Relaxed structures from a DFT study of Au on Mo's site in free-standing monolayer 2H-MoS2

They can include metastable forms and reference structures, such as a clean host or a free molecule. Learned potentials proposed many of the starting structures, and made any amorphous part.

A slab (AuMo35S72, charge -1), relaxed in r2SCAN+rVV10:
108
Lattice="19.0338 0 0 -9.5169 16.4837 0 0 0 19" pbc="T T F"
S 6.376 1.84 7.944
S 9.532 1.833 7.943
S 12.691 1.827 7.94
S -0.003 1.976 7.929
S -1.586 4.627 7.93
S 4.782 4.6 7.945
S 7.947 4.587 7.945
S 11.114 4.582 7.943
S 14.28 4.572 7.944
S 1.613 4.659 7.927
S -3.175 7.333 7.941
S 3.179 7.349 7.939
S 6.354 7.337 7.944
S 9.526 7.332 7.944
S 12.693 7.327 7.941
S -0.002 7.35 7.94
S -4.753 10.065 7.941
S -1.589 10.071 7.938
S 1.573 10.072 7.938
S 4.739 10.063 7.936
S 7.929 10.075 7.941
S 11.101 10.079 7.945
S -6.302 12.795 7.93
S -3.152 12.805 7.94
S -0.007 12.808 7.937
S 3.134 12.797 7.932
S 6.281 12.772 7.938
S -7.806 15.49 7.928
S -4.675 15.549 7.926
S 4.685 15.535 7.937
S 7.767 15.472 7.934
S -1.562 15.56 7.938
S 1.568 15.554 7.936
S 15.875 1.803 7.962
S 3.219 1.857 7.961
S 9.5 12.844 7.961
Au 0.56 0.322 9.497
Mo 11.114 2.748 9.498
Mo 14.275 2.736 9.498
Mo -1.616 2.834 9.499
Mo 4.799 2.769 9.501
Mo 7.955 2.753 9.5
Mo 1.651 2.887 9.5
Mo -3.171 5.508 9.499
Mo 0.007 5.534 9.5
Mo 3.19 5.535 9.501
Mo 6.363 5.51 9.5
Mo 9.531 5.501 9.499
Mo 12.698 5.497 9.498
Mo -4.758 8.241 9.499
Mo 4.759 8.248 9.499
Mo 7.938 8.249 9.499
Mo 11.11 8.246 9.499
Mo -1.589 8.25 9.499
Mo 1.585 8.254 9.499
Mo -6.331 10.981 9.499
Mo -3.165 10.98 9.499
Mo -0.009 10.983 9.499
Mo 3.151 10.978 9.498
Mo 6.315 10.959 9.498
Mo 9.508 10.992 9.498
Mo -7.871 13.666 9.499
Mo -4.72 13.722 9.5
Mo -1.575 13.728 9.499
Mo 1.567 13.721 9.498
Mo 4.698 13.701 9.497
Mo 7.835 13.705 9.498
Mo 6.27 16.413 9.498
Mo -6.19 16.468 9.5
Mo -3.127 16.477 9.5
Mo 0.006 16.479 9.498
Mo 3.133 16.471 9.497
S 15.874 1.802 11.035
S 3.219 1.857 11.04
S 9.499 12.844 11.036
S 6.377 1.839 11.056
S 9.533 1.833 11.055
S 12.692 1.826 11.055
S -0.005 1.973 11.069
S -1.587 4.627 11.069
S 4.783 4.601 11.056
S 7.948 4.587 11.054
S 11.114 4.582 11.053
S 14.28 4.572 11.052
S 1.613 4.658 11.074
S -3.176 7.333 11.057
S 6.355 7.338 11.055
S 9.526 7.332 11.054
S 12.692 7.327 11.056
S -0.002 7.351 11.059
S 3.179 7.35 11.061
S -4.753 10.065 11.057
S -1.588 10.071 11.06
S 1.574 10.073 11.06
S 4.739 10.064 11.06
S 7.928 10.076 11.056
S 11.1 10.079 11.053
S -6.303 12.794 11.069
S -3.151 12.805 11.059
S -0.006 12.809 11.059
S 3.135 12.798 11.063
S 6.28 12.772 11.057
S -7.81 15.492 11.068
S -4.675 15.549 11.074
S 4.685 15.535 11.057
S 7.765 15.471 11.063
S -1.561 15.56 11.06
S 1.569 15.554 11.059

A slab (AuMo35S72, charge -1, net moment 4 μB), relaxed in r2SCAN+rVV10:
108
Lattice="19.0338 0 0 -9.5169 16.4837 0 0 0 19" pbc="T T F"
S -0.044 2.111 7.788
S -7.708 15.389 7.785
S 3.191 1.842 7.912
S 6.368 1.832 7.947
S 4.771 4.598 7.947
S -1.615 4.667 7.943
S 1.6 4.669 7.921
S -6.282 12.751 7.943
S -4.672 15.533 7.921
S 9.53 1.831 7.976
S 12.692 1.826 7.991
S 15.861 1.792 8.013
S 7.941 4.584 7.97
S 11.107 4.579 7.985
S 14.269 4.575 7.986
S -3.18 7.347 7.977
S 6.351 7.336 7.976
S 9.519 7.329 7.985
S 12.687 7.324 7.987
S -0.002 7.368 7.961
S 3.178 7.356 7.962
S -4.744 10.055 7.976
S -1.579 10.077 7.973
S 1.586 10.084 7.975
S 4.75 10.075 7.983
S 7.928 10.077 7.991
S 11.097 10.069 7.986
S -3.137 12.797 7.961
S 0.009 12.814 7.975
S 3.161 12.813 7.991
S 6.313 12.806 8.011
S 9.483 12.838 8.011
S 4.73 15.547 8.011
S -1.557 15.558 7.962
S 1.584 15.559 7.983
S 7.874 15.535 8.064
Au 0.365 0.209 9.234
Mo 1.596 2.836 9.44
Mo -6.261 16.447 9.439
Mo 7.935 2.748 9.519
Mo 11.104 2.747 9.54
Mo 14.274 2.746 9.547
Mo 4.765 2.751 9.482
Mo -1.609 2.858 9.493
Mo -3.182 5.526 9.533
Mo 0 5.54 9.505
Mo 3.18 5.522 9.503
Mo 6.348 5.497 9.519
Mo 9.518 5.495 9.536
Mo 12.689 5.495 9.542
Mo -4.757 8.242 9.541
Mo 4.757 8.244 9.532
Mo 7.932 8.242 9.54
Mo 11.104 8.24 9.542
Mo -1.586 8.256 9.532
Mo 1.587 8.256 9.526
Mo -6.321 10.964 9.533
Mo -3.159 10.981 9.532
Mo 0 10.989 9.536
Mo 3.161 10.983 9.544
Mo 9.515 10.988 9.546
Mo -7.847 13.661 9.492
Mo -4.719 13.713 9.505
Mo -1.573 13.729 9.526
Mo 1.575 13.729 9.544
Mo -3.145 16.476 9.504
Mo 0.001 16.481 9.532
Mo 6.324 10.968 9.55
Mo 4.721 13.715 9.569
Mo 7.859 13.703 9.603
Mo 6.279 16.436 9.603
Mo 3.144 16.476 9.551
S 3.152 1.819 10.988
S -0.023 1.933 11.014
S 1.593 4.6 11.045
S -7.856 15.498 11.012
S -4.736 15.562 11.046
S 6.333 1.832 11.056
S 9.51 1.833 11.086
S 12.687 1.834 11.102
S 15.894 1.84 11.084
S -1.583 4.636 11.079
S 4.754 4.568 11.056
S 7.925 4.575 11.08
S 11.1 4.579 11.095
S 14.278 4.583 11.096
S -3.17 7.341 11.096
S 0.005 7.343 11.082
S 3.172 7.327 11.08
S 6.343 7.318 11.086
S 9.516 7.323 11.095
S 12.689 7.325 11.098
S -4.744 10.067 11.096
S -1.582 10.075 11.095
S 1.579 10.069 11.096
S 4.743 10.056 11.102
S 7.932 10.069 11.101
S 11.108 10.073 11.096
S -6.294 12.795 11.078
S -3.155 12.816 11.082
S -0.007 12.815 11.096
S 3.139 12.801 11.113
S 6.289 12.769 11.132
S 9.541 12.843 11.084
S 4.686 15.545 11.133
S -1.585 15.566 11.08
S 1.563 15.562 11.102
S 7.756 15.467 11.215

A slab (AuMo35S72, charge -1, net moment 2 μB), relaxed in r2SCAN+rVV10:
108
Lattice="19.0338 0 0 -9.5169 16.4837 0 0 0 19" pbc="T T F"
S 6.336 7.307 7.736
S 9.517 7.308 7.725
S 12.697 7.307 7.737
S -4.741 10.062 7.722
S -1.58 10.074 7.737
S 1.578 10.075 7.737
S 4.739 10.062 7.721
S 7.921 10.061 7.708
S 11.111 10.061 7.708
S -6.294 12.791 7.717
S -3.152 12.821 7.737
S -0.001 12.826 7.74
S 3.15 12.821 7.737
S 6.291 12.79 7.717
S 9.516 12.834 7.702
S 6.315 1.836 7.79
S 9.517 1.834 7.767
S 12.719 1.837 7.792
S 4.74 4.555 7.787
S 7.923 4.566 7.756
S 11.111 4.566 7.757
S 14.293 4.554 7.789
S -3.166 7.324 7.756
S -0.001 7.332 7.769
S 3.164 7.325 7.754
S -7.828 15.517 7.764
S 7.823 15.515 7.763
S -4.732 15.573 7.772
S -1.582 15.575 7.759
S 1.581 15.575 7.76
S 4.731 15.573 7.773
S 3.093 1.826 7.886
S 15.941 1.824 7.888
S -1.581 4.58 7.859
S 1.58 4.582 7.857
S 0 1.921 7.959
Mo -7.881 13.688 9.248
Mo 7.878 13.685 9.249
Mo 9.516 -0.001 9.318
Mo 7.928 2.747 9.324
Mo 11.105 2.746 9.324
Mo -3.191 5.535 9.348
Mo 3.19 5.535 9.347
Mo 6.344 5.492 9.313
Mo 9.516 5.491 9.299
Mo 12.689 5.491 9.315
Mo -4.759 8.248 9.292
Mo 4.758 8.248 9.291
Mo 7.93 8.236 9.274
Mo 11.102 8.236 9.275
Mo -1.587 8.264 9.312
Mo 1.585 8.264 9.311
Mo -6.328 10.965 9.273
Mo -3.165 10.988 9.289
Mo -0.001 10.996 9.296
Mo 3.163 10.987 9.289
Mo 6.325 10.964 9.272
Mo 9.516 10.98 9.251
Mo -4.728 13.72 9.298
Mo -1.578 13.733 9.304
Mo 1.576 13.733 9.305
Mo 4.726 13.719 9.299
Mo -3.15 16.477 9.333
Mo 3.149 16.477 9.334
Mo 4.747 2.746 9.373
Mo 14.287 2.745 9.375
Mo 0 5.562 9.379
Mo -6.291 16.428 9.364
Mo 6.291 16.425 9.366
Mo -1.564 2.83 9.5
Mo 1.566 2.832 9.497
Au -0.006 0.315 10.164
S 6.354 7.339 10.845
S 9.516 7.334 10.836
S 12.679 7.339 10.846
S -4.757 10.074 10.843
S 4.755 10.073 10.842
S 7.937 10.072 10.818
S 11.095 10.072 10.819
S -6.324 12.779 10.833
S 6.321 12.776 10.834
S 9.516 12.816 10.791
S 6.36 1.827 10.895
S 9.516 1.831 10.876
S 12.673 1.827 10.896
S 4.776 4.599 10.899
S 7.937 4.587 10.866
S 11.096 4.587 10.867
S 14.257 4.599 10.901
S -3.189 7.378 10.875
S -0.001 7.404 10.897
S 3.188 7.378 10.874
S -1.587 10.095 10.857
S 1.586 10.094 10.857
S -3.158 12.804 10.857
S -0.001 12.816 10.861
S 3.155 12.803 10.857
S -7.785 15.431 10.95
S -4.694 15.524 10.895
S 4.691 15.522 10.895
S -1.569 15.553 10.877
S 1.567 15.553 10.878
S 3.191 1.805 10.953
S 15.843 1.803 10.955
S -1.63 4.73 10.951
S 1.63 4.731 10.951
S 7.779 15.425 10.951
S 0.002 2.375 11.298

A slab (AuMo35S72, charge -1, net moment 2 μB), relaxed in HSE06:
108
Lattice="18.902 0 0 -9.451 16.3696 0 0 0 19" pbc="T T F"
S -0.013 2.018 7.898
S -1.586 4.635 7.924
S 1.595 4.651 7.923
S -6.274 12.694 7.934
S -7.791 15.366 7.922
S -4.662 15.433 7.927
S 3.176 1.834 7.957
S 6.322 1.821 7.952
S 9.463 1.816 7.959
S 12.606 1.809 7.964
S 15.763 1.776 7.991
S 7.888 4.548 7.959
S 11.035 4.542 7.963
S 14.181 4.54 7.964
S 4.74 4.565 7.952
S -3.157 7.298 7.956
S -0.001 7.319 7.951
S 3.158 7.309 7.952
S 6.305 7.278 7.96
S 9.456 7.269 7.963
S 12.605 7.268 7.961
S -4.719 9.996 7.955
S -1.576 10.013 7.954
S 1.569 10.015 7.956
S 4.712 10.001 7.958
S 7.864 9.987 7.966
S 11.03 9.987 7.965
S -3.138 12.72 7.955
S -0.002 12.728 7.956
S 3.132 12.719 7.962
S 6.27 12.699 7.973
S 9.419 12.693 7.973
S 1.566 15.449 7.96
S 4.68 15.428 7.968
S 7.786 15.397 7.994
S -1.558 15.453 7.953
Au 0.47 0.316 9.438
Mo 4.749 2.742 9.492
Mo 7.889 2.727 9.504
Mo 11.033 2.723 9.51
Mo 14.177 2.718 9.512
Mo -1.617 2.869 9.492
Mo 1.617 2.886 9.478
Mo -3.153 5.49 9.505
Mo 0.005 5.513 9.497
Mo 3.164 5.499 9.499
Mo 6.309 5.461 9.504
Mo 9.46 5.452 9.508
Mo 12.609 5.452 9.509
Mo -4.725 8.189 9.508
Mo -1.579 8.206 9.506
Mo 1.576 8.207 9.505
Mo 4.726 8.191 9.508
Mo 7.877 8.173 9.511
Mo 11.033 8.172 9.51
Mo -6.281 10.898 9.507
Mo -3.147 10.908 9.506
Mo -0.006 10.916 9.508
Mo 3.136 10.907 9.512
Mo 6.273 10.886 9.516
Mo 9.443 10.883 9.514
Mo 11.044 13.514 9.498
Mo -4.707 13.629 9.499
Mo -1.57 13.636 9.505
Mo 1.561 13.631 9.512
Mo 4.689 13.615 9.521
Mo 7.844 13.566 9.532
Mo -6.187 16.328 9.48
Mo 6.244 16.289 9.533
Mo -3.126 16.361 9.499
Mo 0.001 16.365 9.507
Mo 3.123 16.356 9.514
S 3.163 1.828 11.009
S 6.311 1.821 11.045
S 15.773 1.795 11.034
S -0.012 1.964 11.029
S 4.735 4.556 11.045
S -7.839 15.394 11.008
S 9.457 1.817 11.055
S 12.605 1.813 11.06
S 7.883 4.545 11.052
S 11.034 4.543 11.056
S 14.184 4.544 11.054
S -1.576 4.626 11.072
S 1.591 4.629 11.061
S -3.153 7.296 11.058
S 0 7.311 11.054
S 3.155 7.299 11.056
S 6.303 7.272 11.056
S 9.457 7.267 11.057
S 12.607 7.268 11.058
S -4.718 9.998 11.059
S -1.577 10.012 11.059
S 1.565 10.01 11.061
S 4.709 9.994 11.066
S 7.866 9.983 11.061
S 11.036 9.987 11.055
S -6.275 12.704 11.067
S -3.143 12.725 11.052
S -0.008 12.728 11.061
S 3.123 12.715 11.068
S 6.262 12.686 11.073
S 9.44 12.693 11.058
S -4.68 15.441 11.058
S 1.558 15.45 11.062
S 4.664 15.428 11.076
S 7.744 15.374 11.102
S -1.566 15.455 11.054

A slab (AuMo35S72, charge -1), relaxed in HSE06:
108
Lattice="18.902 0 0 -9.451 16.3696 0 0 0 19" pbc="T T F"
S 0.003 1.975 7.937
S -1.577 4.595 7.941
S 1.605 4.636 7.934
S -0.004 7.301 7.95
S 3.156 7.303 7.948
S -1.58 10.001 7.949
S 1.56 10.003 7.949
S 4.703 9.994 7.949
S -6.263 12.707 7.942
S -0.009 12.72 7.949
S 3.11 12.708 7.946
S -7.746 15.386 7.939
S -4.638 15.441 7.934
S 1.556 15.445 7.949
S 7.693 15.353 7.948
S -1.549 15.451 7.948
S 3.203 1.849 7.968
S 6.335 1.827 7.953
S 9.467 1.82 7.954
S 12.602 1.812 7.954
S 15.764 1.788 7.976
S 11.037 4.55 7.955
S 14.18 4.538 7.957
S 4.751 4.573 7.953
S 7.894 4.557 7.954
S -3.156 7.282 7.952
S 6.31 7.288 7.954
S 9.46 7.281 7.955
S 12.603 7.275 7.953
S -4.723 9.996 7.953
S 7.87 10.005 7.954
S 11.021 10.009 7.957
S -3.132 12.716 7.95
S 6.23 12.678 7.952
S 9.43 12.752 7.975
S 4.645 15.424 7.952
Au 0.552 0.324 9.496
Mo 7.901 2.735 9.501
Mo 11.036 2.729 9.502
Mo 14.174 2.715 9.503
Mo -1.602 2.812 9.501
Mo 4.769 2.753 9.499
Mo 1.646 2.876 9.498
Mo -3.15 5.47 9.502
Mo 0.007 5.498 9.501
Mo 3.17 5.503 9.5
Mo 6.32 5.473 9.501
Mo 9.465 5.463 9.502
Mo 12.609 5.458 9.502
Mo -4.726 8.184 9.502
Mo -1.581 8.194 9.502
Mo 1.572 8.197 9.502
Mo 4.724 8.191 9.502
Mo 7.883 8.191 9.503
Mo 11.033 8.188 9.502
Mo -6.289 10.906 9.502
Mo -3.146 10.904 9.502
Mo -0.011 10.907 9.502
Mo 3.126 10.901 9.503
Mo 6.267 10.88 9.504
Mo 9.439 10.915 9.503
Mo -7.821 13.574 9.501
Mo -4.688 13.628 9.501
Mo -1.566 13.633 9.502
Mo 1.553 13.626 9.503
Mo 4.66 13.603 9.505
Mo 7.772 13.601 9.505
Mo 6.217 16.294 9.505
Mo -6.141 16.357 9.499
Mo -3.102 16.363 9.5
Mo 0.005 16.365 9.502
Mo 3.106 16.357 9.504
S 3.202 1.849 11.029
S 6.334 1.828 11.047
S 9.466 1.82 11.05
S 15.765 1.79 11.031
S 11.037 4.55 11.049
S 14.18 4.539 11.048
S 4.75 4.572 11.047
S 7.893 4.556 11.048
S 6.31 7.286 11.05
S 9.46 7.281 11.049
S 11.022 10.008 11.048
S 9.432 12.752 11.032
S 12.601 1.813 11.053
S 0.004 1.973 11.059
S -1.576 4.595 11.061
S 1.605 4.633 11.066
S -3.155 7.282 11.051
S -0.004 7.3 11.053
S 3.156 7.302 11.055
S 12.604 7.276 11.051
S -4.722 9.996 11.052
S -1.58 10.001 11.055
S 1.56 10.002 11.055
S 4.702 9.992 11.057
S 7.87 10.004 11.053
S -6.263 12.708 11.062
S -3.132 12.717 11.053
S -0.01 12.719 11.056
S 3.108 12.707 11.061
S 6.23 12.677 11.057
S -7.749 15.391 11.057
S -4.638 15.443 11.066
S 1.554 15.446 11.057
S 4.643 15.425 11.058
S 7.692 15.352 11.063
S -1.55 15.452 11.055

A slab (AuMo35S72, charge -1, net moment 4 μB), relaxed in HSE06:
108
Lattice="18.902 0 0 -9.451 16.3696 0 0 0 19" pbc="T T F"
S -0.041 2.109 7.792
S -7.645 15.28 7.792
S 3.171 1.831 7.918
S 1.589 4.643 7.928
S -4.636 15.424 7.927
S 6.326 1.819 7.954
S 9.464 1.818 7.985
S 12.602 1.814 8.002
S 15.747 1.78 8.021
S 11.03 4.547 7.996
S 14.169 4.545 7.997
S -1.606 4.638 7.951
S 4.739 4.568 7.954
S 7.887 4.553 7.979
S -3.159 7.297 7.987
S -0.003 7.319 7.97
S 3.156 7.307 7.971
S 6.307 7.286 7.985
S 9.453 7.277 7.995
S 12.599 7.273 7.998
S -4.711 9.985 7.987
S -1.569 10.007 7.984
S 1.574 10.015 7.986
S 4.715 10.004 7.992
S 7.872 10.006 8
S 11.021 9.998 7.996
S -6.237 12.66 7.951
S -3.115 12.708 7.97
S 0.009 12.725 7.986
S 3.136 12.724 8.001
S 6.264 12.713 8.018
S 9.415 12.746 8.019
S -1.545 15.449 7.971
S 4.691 15.437 8.019
S 1.571 15.451 7.993
S 7.8 15.416 8.061
Au 0.344 0.2 9.226
Mo 1.587 2.822 9.437
Mo -6.214 16.333 9.436
Mo 4.733 2.732 9.48
Mo 7.88 2.729 9.52
Mo 11.026 2.728 9.543
Mo 14.173 2.727 9.548
Mo -1.597 2.84 9.492
Mo -3.161 5.489 9.535
Mo -0.001 5.504 9.505
Mo 3.158 5.485 9.503
Mo 6.304 5.459 9.52
Mo 9.452 5.456 9.538
Mo 12.6 5.457 9.545
Mo -4.724 8.186 9.544
Mo -1.576 8.2 9.535
Mo 1.575 8.199 9.528
Mo 4.723 8.186 9.533
Mo 7.876 8.184 9.542
Mo 11.026 8.182 9.545
Mo -6.278 10.887 9.534
Mo -3.138 10.905 9.535
Mo 0 10.913 9.539
Mo 3.138 10.906 9.546
Mo 9.449 10.91 9.547
Mo -7.791 13.566 9.491
Mo -4.685 13.617 9.505
Mo -1.562 13.634 9.528
Mo 1.563 13.633 9.546
Mo -3.122 16.361 9.503
Mo 0 16.366 9.534
Mo 6.279 10.89 9.552
Mo 4.686 13.618 9.569
Mo 7.801 13.602 9.598
Mo 6.23 16.322 9.599
Mo 3.12 16.361 9.553
S 3.13 1.807 10.976
S 6.288 1.819 11.047
S -0.018 1.926 11.005
S 4.72 4.536 11.047
S 1.582 4.57 11.037
S -7.795 15.392 11.002
S -4.703 15.455 11.037
S 9.442 1.82 11.08
S 12.597 1.821 11.096
S 15.784 1.826 11.073
S 7.869 4.543 11.073
S 11.022 4.547 11.089
S -1.572 4.604 11.072
S 14.179 4.551 11.09
S -3.149 7.291 11.091
S 0.004 7.291 11.076
S 3.149 7.276 11.073
S 6.298 7.267 11.079
S 9.449 7.271 11.089
S 12.6 7.275 11.093
S -4.711 9.998 11.091
S -1.571 10.006 11.09
S 1.567 9.999 11.09
S 4.709 9.985 11.096
S 7.876 9.998 11.095
S 11.031 10.003 11.09
S -6.251 12.707 11.071
S -3.135 12.727 11.076
S -0.008 12.727 11.091
S 3.117 12.712 11.107
S 6.244 12.679 11.124
S 9.474 12.754 11.073
S 4.652 15.436 11.125
S -1.576 15.458 11.074
S 1.551 15.454 11.096
S 7.691 15.352 11.208

A slab (AuMo35S72, charge -1), relaxed in HSE06:
108
Lattice="18.902 0 0 -9.451 16.3696 0 0 0 19" pbc="T T F"
S -0.017 1.968 7.932
S -1.585 4.613 7.928
S 1.592 4.629 7.931
S 3.154 7.298 7.95
S -1.575 10.004 7.949
S 1.565 10.006 7.95
S -6.253 12.691 7.929
S -0.003 12.723 7.95
S -7.765 15.373 7.935
S -4.65 15.434 7.932
S -1.555 15.452 7.95
S 3.177 1.834 7.968
S 6.322 1.823 7.953
S 9.459 1.818 7.954
S 12.596 1.813 7.956
S 15.746 1.791 7.976
S 11.031 4.548 7.956
S 14.176 4.545 7.958
S 4.74 4.563 7.953
S 7.886 4.552 7.955
S -3.155 7.29 7.951
S -0.003 7.304 7.95
S 6.304 7.281 7.954
S 9.455 7.276 7.956
S 12.602 7.274 7.954
S -4.716 9.992 7.95
S 4.707 9.995 7.951
S 7.867 9.998 7.956
S 11.026 10 7.958
S -3.129 12.716 7.95
S 3.122 12.715 7.951
S 6.249 12.69 7.953
S 9.427 12.73 7.972
S 1.559 15.448 7.951
S 4.663 15.432 7.953
S 7.755 15.389 7.964
Au 0.497 0.292 9.483
Mo 4.753 2.744 9.498
Mo 7.889 2.731 9.501
Mo 11.027 2.728 9.503
Mo 14.166 2.722 9.504
Mo -1.632 2.845 9.499
Mo 1.613 2.869 9.495
Mo -3.153 5.483 9.502
Mo 0.003 5.499 9.5
Mo 3.162 5.492 9.5
Mo 6.31 5.465 9.501
Mo 9.457 5.459 9.502
Mo 12.604 5.458 9.503
Mo -4.724 8.185 9.502
Mo -1.58 8.197 9.502
Mo 1.573 8.199 9.502
Mo 4.723 8.188 9.503
Mo 7.877 8.183 9.503
Mo 11.03 8.182 9.503
Mo -6.279 10.897 9.501
Mo -3.143 10.903 9.502
Mo -0.006 10.91 9.502
Mo 3.132 10.904 9.504
Mo 6.27 10.886 9.505
Mo 9.441 10.901 9.504
Mo -7.813 13.53 9.498
Mo -4.691 13.623 9.499
Mo -1.565 13.633 9.502
Mo 1.558 13.629 9.504
Mo 4.679 13.613 9.507
Mo 7.798 13.595 9.51
Mo -6.165 16.331 9.494
Mo 6.225 16.311 9.51
Mo -3.116 16.361 9.5
Mo 0.001 16.365 9.502
Mo 3.113 16.356 9.505
S 3.174 1.832 11.023
S 6.319 1.823 11.046
S 15.749 1.797 11.033
S -0.017 1.952 11.048
S 11.03 4.548 11.05
S 14.177 4.547 11.047
S 4.739 4.56 11.047
S 7.884 4.551 11.048
S 9.455 7.276 11.05
S 11.028 10 11.047
S 9.433 12.73 11.036
S -7.779 15.381 11.044
S 9.457 1.819 11.05
S 12.595 1.814 11.052
S -1.583 4.611 11.072
S 1.591 4.624 11.065
S -3.155 7.29 11.053
S -0.003 7.302 11.052
S 3.153 7.296 11.053
S 6.304 7.279 11.05
S 12.602 7.274 11.051
S -4.716 9.993 11.053
S -1.576 10.004 11.055
S 1.564 10.005 11.056
S 4.706 9.993 11.057
S 7.868 9.996 11.052
S -6.254 12.694 11.07
S -3.131 12.717 11.051
S -0.005 12.722 11.056
S 3.12 12.714 11.058
S 6.246 12.686 11.061
S -4.656 15.436 11.064
S 1.556 15.448 11.056
S 4.659 15.432 11.061
S 7.746 15.382 11.063
S -1.558 15.452 11.053

A slab (AuMo35S72, charge -2, net moment 1 μB), relaxed in r2SCAN+rVV10:
108
Lattice="19.0338 0 0 -9.5169 16.4837 0 0 0 19" pbc="T T F"
S 6.372 1.833 7.948
S 9.531 1.831 7.946
S 12.691 1.822 7.946
S -0.01 1.969 7.927
S -1.587 4.64 7.921
S 4.774 4.603 7.948
S 7.943 4.585 7.948
S 11.113 4.58 7.948
S 14.282 4.573 7.949
S 1.607 4.663 7.921
S -3.175 7.339 7.943
S 6.35 7.337 7.946
S 9.523 7.332 7.948
S 12.693 7.326 7.945
S -0.002 7.355 7.943
S 3.175 7.356 7.939
S -4.75 10.067 7.943
S -1.588 10.074 7.939
S 1.573 10.077 7.94
S 4.735 10.067 7.939
S 7.922 10.076 7.947
S 11.103 10.078 7.95
S -6.301 12.793 7.923
S -3.152 12.807 7.944
S -0.006 12.809 7.94
S 3.137 12.8 7.938
S 6.282 12.777 7.939
S -7.833 15.495 7.931
S -4.682 15.546 7.922
S 4.688 15.532 7.938
S -1.562 15.557 7.939
S 1.568 15.552 7.94
S 15.875 1.8 7.97
S 3.215 1.857 7.962
S 9.496 12.834 7.965
S 7.796 15.488 7.954
Au 0.541 0.321 9.493
Mo 11.113 2.746 9.501
Mo 14.275 2.735 9.501
Mo 4.791 2.766 9.499
Mo 7.951 2.751 9.5
Mo -1.63 2.863 9.5
Mo 1.662 2.901 9.497
Mo -3.167 5.517 9.501
Mo 0.006 5.537 9.5
Mo 3.177 5.544 9.5
Mo 6.358 5.51 9.5
Mo 9.528 5.499 9.501
Mo 12.698 5.497 9.501
Mo -4.756 8.244 9.501
Mo 7.934 8.248 9.501
Mo 11.11 8.245 9.501
Mo -1.59 8.256 9.501
Mo 1.585 8.261 9.501
Mo 4.754 8.251 9.501
Mo -6.324 10.984 9.501
Mo -3.164 10.981 9.501
Mo -0.009 10.986 9.501
Mo 3.149 10.98 9.502
Mo 6.306 10.964 9.502
Mo 9.506 10.989 9.501
Mo -7.869 13.636 9.5
Mo -4.725 13.723 9.5
Mo -1.573 13.727 9.501
Mo 1.566 13.721 9.502
Mo 4.703 13.704 9.502
Mo 7.84 13.687 9.503
Mo 6.261 16.412 9.503
Mo -6.181 16.474 9.497
Mo -3.131 16.465 9.5
Mo 0.005 16.476 9.501
Mo 3.133 16.463 9.502
S 15.875 1.801 11.033
S 3.214 1.856 11.034
S 9.498 12.834 11.037
S 6.371 1.833 11.052
S 9.53 1.831 11.056
S 12.691 1.823 11.056
S -0.01 1.961 11.064
S -1.586 4.639 11.079
S 4.773 4.601 11.052
S 7.942 4.585 11.054
S 11.113 4.58 11.054
S 14.282 4.574 11.053
S 1.607 4.661 11.077
S -3.175 7.339 11.059
S 6.35 7.336 11.056
S 9.524 7.332 11.055
S 12.693 7.326 11.057
S -0.002 7.355 11.058
S 3.175 7.355 11.062
S -4.75 10.067 11.059
S -1.588 10.074 11.063
S 1.572 10.076 11.063
S 4.735 10.066 11.064
S 7.922 10.075 11.056
S 11.104 10.078 11.052
S -6.301 12.794 11.077
S -3.153 12.807 11.057
S -0.006 12.809 11.063
S 3.136 12.8 11.065
S 6.282 12.777 11.066
S -7.84 15.498 11.06
S -4.684 15.547 11.076
S 4.688 15.532 11.066
S 7.794 15.487 11.053
S -1.563 15.557 11.062
S 1.568 15.552 11.063
